Relaxed structures: I-42d CaGeN2(110) on I41/a CaZnF4(001)

1 cell of CaGeN2(110) on 1 of CaZnF4(001), with [1-11] along [100]; the film is strained by +4.9% and −3.6% in the plane and +0.5% along its normal. The learned potential PET-MAD placed the film on the substrate, for up to three pairs of terminations. DFT then relaxed up to 6 Å on each side of the interface, with the rest of the substrate held and the rest of the film rigid, and the same atoms of each slab alone.

The interface (17 Ca, 28 F, 10 Ge, 20 N and 7 Zn atoms), relaxed in r2SCAN+rVV10:
82
Lattice="5.2394 0 0 0 5.2394 0 0 0 51.2" pbc="T T F"
F 1.107 1.304 6.831
F 4.13 3.938 6.832
Zn 5.238 0.001 7.638
Ca 2.618 2.621 7.839
F 3.884 0.942 8.681
F 1.35 4.298 8.683
F 1.386 1.712 9.591
F 3.85 3.537 9.59
Ca 2.618 0.003 10.494
Zn 5.237 2.623 10.55
F 4.291 1.244 11.501
F 0.95 3.996 11.501
F 1.665 1.271 12.267
F 3.575 3.968 12.267
Ca 0 0 13.265
Zn 2.62 2.62 13.265
F 3.968 1.665 14.264
F 1.271 3.575 14.264
F 1.271 0.955 14.997
F 3.968 4.285 14.997
Zn 2.62 0 15.995
Ca 0 2.62 15.995
F 3.575 1.348 16.994
F 1.665 3.891 16.994
F 0.955 1.348 17.727
F 4.285 3.891 17.727
Zn 0 0 18.726
Ca 2.62 2.62 18.726
F 3.891 0.955 19.724
F 1.348 4.285 19.724
F 1.389 1.673 20.467
F 3.854 3.574 20.538
Zn 0.051 2.655 21.422
Ca 2.616 0.021 21.505
F 4.417 1.171 22.27
F 0.874 4.045 22.465
F 1.84 1.391 23.276
F 3.393 4.142 23.482
Ca 0.014 0.152 24.064
F 4.782 2.27 24.618
Zn 2.703 2.653 24.565
F 1.636 4.643 25.492
N 2.31 2.14 26.375
Ca 0.013 2.892 26.628
Ge 2.578 0.44 26.846
N 4.269 5.011 26.966
N 1.67 5.146 28.33
Ge 5.119 0.298 28.571
Ca 2.619 3.004 28.572
N 4.762 2.092 28.868
N 4.68 4.703 30.183
Ca 2.464 0.298 30.524
Ge 5.166 2.926 30.489
N 1.72 2.544 30.798
N 4.329 2.514 32.113
Ca 5.096 0.252 32.424
Ge 2.536 2.934 32.425
N 2.123 4.729 32.733
N 2.121 2.11 34.048
Ge 2.537 0.315 34.357
Ca 5.095 2.873 34.357
N 4.33 5.136 34.667
N 1.709 5.134 35.977
Ge 5.156 0.314 36.288
Ca 2.476 2.872 36.288
N 4.743 2.11 36.597
N 4.741 4.729 37.911
Ca 2.475 0.253 38.221
Ge 5.157 2.934 38.22
N 1.71 2.516 38.53
N 4.33 2.538 39.841
Ca 5.118 0.321 40.103
Ge 2.539 2.926 40.159
N 2.095 4.714 40.434
N 2.116 2.096 41.794
Ge 2.526 0.295 42.038
Ca 5.166 3.035 42.087
N 4.314 5.172 42.291
N 1.678 4.976 43.614
Ge 0.056 0.567 43.684
Ca 2.384 2.724 44.2
N 4.963 2.168 44.303

The strained slab of I-42d CaGeN2(110) alone (10 Ca, 10 Ge and 20 N atoms), relaxed in r2SCAN+rVV10:
40
Lattice="5.2394 0 0 0 5.2394 0 0 0 32" pbc="T T F"
N 2.333 2.194 7.026
Ca 4.969 2.741 7.136
Ge 2.66 0.58 7.626
N 4.292 4.994 7.697
N 1.688 5.2 9.032
Ca 2.516 3.043 9.235
Ge 5.134 0.32 9.277
N 4.73 2.125 9.514
N 4.7 4.739 10.885
Ca 2.476 0.336 11.222
Ge 5.14 2.948 11.158
N 1.694 2.557 11.476
N 4.311 2.534 12.791
Ca 5.078 0.272 13.102
Ge 2.518 2.954 13.102
N 2.105 4.749 13.411
N 2.103 2.129 14.725
Ge 2.519 0.335 15.034
Ca 5.077 2.892 15.034
N 4.312 5.155 15.345
N 1.691 5.154 16.654
Ge 5.138 0.334 16.965
Ca 2.458 2.891 16.965
N 4.725 2.129 17.274
N 4.723 4.749 18.588
Ca 2.457 0.273 18.898
Ge 5.139 2.954 18.898
N 1.692 2.536 19.208
N 4.312 2.557 20.518
Ca 5.101 0.341 20.78
Ge 2.522 2.946 20.837
N 2.077 4.734 21.111
N 2.098 2.116 22.471
Ge 2.509 0.315 22.716
Ca 5.149 3.055 22.764
N 4.296 5.191 22.968
N 1.66 4.996 24.291
Ge 0.038 0.586 24.361
Ca 2.366 2.744 24.878
N 4.945 2.188 24.98
